Relaxed crystal structures

NdMg2 (Fd-3m), relaxed in r2SCAN:
{"group": "Fd-3m", "origin": 2, "cell": {"a": 8.68}, "sites": [["Nd", "8b", 0.375, 0.375, 0.375], ["Mg", "16c", 0, 0, 0]]}

Nd3Tm4Mg13 (P4mm), relaxed in r2SCAN:
{"group": "P4mm", "cell": {"a": 5.124, "c": 19.77}, "sites": [["Tm", "1a", 0, 0, 0], ["Tm", "1b", 0.5, 0.5, 0.006], ["Mg", "2c", 0.5, 0, 0.1055], ["Nd", "1a", 0, 0, 0.205], ["Mg", "1b", 0.5, 0.5, 0.2041], ["Mg", "2c", 0.5, 0, 0.2999], ["Mg", "1a", 0, 0, 0.3954], ["Nd", "1b", 0.5, 0.5, 0.3976], ["Mg", "2c", 0.5, 0, 0.4911], ["Nd", "1a", 0, 0, 0.5834], ["Mg", "1b", 0.5, 0.5, 0.5875], ["Mg", "2c", 0.5, 0, 0.6914], ["Mg", "1a", 0, 0, 0.7778], ["Mg", "1b", 0.5, 0.5, 0.7809], ["Tm", "2c", 0.5, 0, 0.8885]]}

Nd3Lu4Mg13 (P4mm), relaxed in r2SCAN:
{"group": "P4mm", "cell": {"a": 5.107, "c": 19.702}, "sites": [["Lu", "1a", 0, 0, 0], ["Lu", "1b", 0.5, 0.5, 0.0053], ["Mg", "2c", 0.5, 0, 0.1043], ["Nd", "1a", 0, 0, 0.2051], ["Mg", "1b", 0.5, 0.5, 0.2038], ["Mg", "2c", 0.5, 0, 0.3005], ["Mg", "1a", 0, 0, 0.3966], ["Nd", "1b", 0.5, 0.5, 0.3987], ["Mg", "2c", 0.5, 0, 0.493], ["Nd", "1a", 0, 0, 0.586], ["Mg", "1b", 0.5, 0.5, 0.5901], ["Mg", "2c", 0.5, 0, 0.6949], ["Mg", "1a", 0, 0, 0.7819], ["Mg", "1b", 0.5, 0.5, 0.7852], ["Lu", "2c", 0.5, 0, 0.8911]]}

Nd3Tm4Mg13 (Pmm2), relaxed in r2SCAN:
{"group": "Pmm2", "cell": {"a": 5.152, "b": 5.141, "c": 19.646}, "sites": [["Tm", "1a", 0, 0, 0.997], ["Tm", "1d", 0.5, 0.5, 0.0026], ["Mg", "1b", 0, 0.5, 0.1026], ["Mg", "1c", 0.5, 0, 0.1036], ["Nd", "1a", 0, 0, 0.2048], ["Mg", "1d", 0.5, 0.5, 0.202], ["Mg", "1b", 0, 0.5, 0.2977], ["Mg", "1c", 0.5, 0, 0.2973], ["Mg", "1a", 0, 0, 0.393], ["Nd", "1d", 0.5, 0.5, 0.3915], ["Mg", "1b", 0, 0.5, 0.4982], ["Mg", "1c", 0.5, 0, 0.4957], ["Mg", "1a", 0, 0, 0.5842], ["Mg", "1d", 0.5, 0.5, 0.5823], ["Nd", "1b", 0, 0.5, 0.6876], ["Mg", "1c", 0.5, 0, 0.6855], ["Mg", "1a", 0, 0, 0.7849], ["Mg", "1d", 0.5, 0.5, 0.7836], ["Tm", "1b", 0, 0.5, 0.8867], ["Tm", "1c", 0.5, 0, 0.8806]]}

Nd3Sc4Mg13 (P4mm), relaxed in r2SCAN:
{"group": "P4mm", "cell": {"a": 5.128, "c": 18.829}, "sites": [["Sc", "1a", 0, 0, 0], ["Sc", "1b", 0.5, 0.5, 0.0048], ["Mg", "2c", 0.5, 0, 0.0958], ["Nd", "1a", 0, 0, 0.2015], ["Mg", "1b", 0.5, 0.5, 0.1997], ["Mg", "2c", 0.5, 0, 0.301], ["Mg", "1a", 0, 0, 0.4011], ["Nd", "1b", 0.5, 0.5, 0.4027], ["Mg", "2c", 0.5, 0, 0.5014], ["Nd", "1a", 0, 0, 0.5993], ["Mg", "1b", 0.5, 0.5, 0.6021], ["Mg", "2c", 0.5, 0, 0.7118], ["Mg", "1a", 0, 0, 0.8016], ["Mg", "1b", 0.5, 0.5, 0.8048], ["Sc", "2c", 0.5, 0, 0.9029]]}

Nd3Lu4Mg13 (P4/mmm), relaxed in r2SCAN:
{"group": "P4/mmm", "cell": {"a": 5.236, "c": 18.663}, "sites": [["Nd", "1a", 0, 0, 0], ["Mg", "1c", 0.5, 0.5, 0], ["Mg", "4i", 0, 0.5, 0.0992], ["Mg", "2g", 0, 0, 0.1989], ["Nd", "2h", 0.5, 0.5, 0.1973], ["Mg", "4i", 0, 0.5, 0.3002], ["Lu", "2g", 0, 0, 0.3998], ["Lu", "2h", 0.5, 0.5, 0.4033], ["Mg", "2e", 0, 0.5, 0.5]]}

Nd3Lu4Mg13 (R3m), relaxed in r2SCAN:
{"group": "R3m", "cell": {"a": 5.243, "c": 64.443}, "sites": [["Nd", "3a", 0, 0, 0], ["Mg", "3a", 0, 0, 0.05], ["Mg", "3a", 0, 0, 0.1], ["Mg", "3a", 0, 0, 0.1504], ["Lu", "3a", 0, 0, 0.1994], ["Mg", "3a", 0, 0, 0.2486], ["Lu", "3a", 0, 0, 0.2976], ["Mg", "3a", 0, 0, 0.3499], ["Nd", "3a", 0, 0, 0.4001], ["Mg", "3a", 0, 0, 0.4498], ["Mg", "3a", 0, 0, 0.4995], ["Mg", "3a", 0, 0, 0.5487], ["Lu", "3a", 0, 0, 0.5994], ["Mg", "3a", 0, 0, 0.6491], ["Mg", "3a", 0, 0, 0.7001], ["Mg", "3a", 0, 0, 0.7499], ["Nd", "3a", 0, 0, 0.7993], ["Mg", "3a", 0, 0, 0.8498], ["Lu", "3a", 0, 0, 0.8998], ["Mg", "3a", 0, 0, 0.949]]}
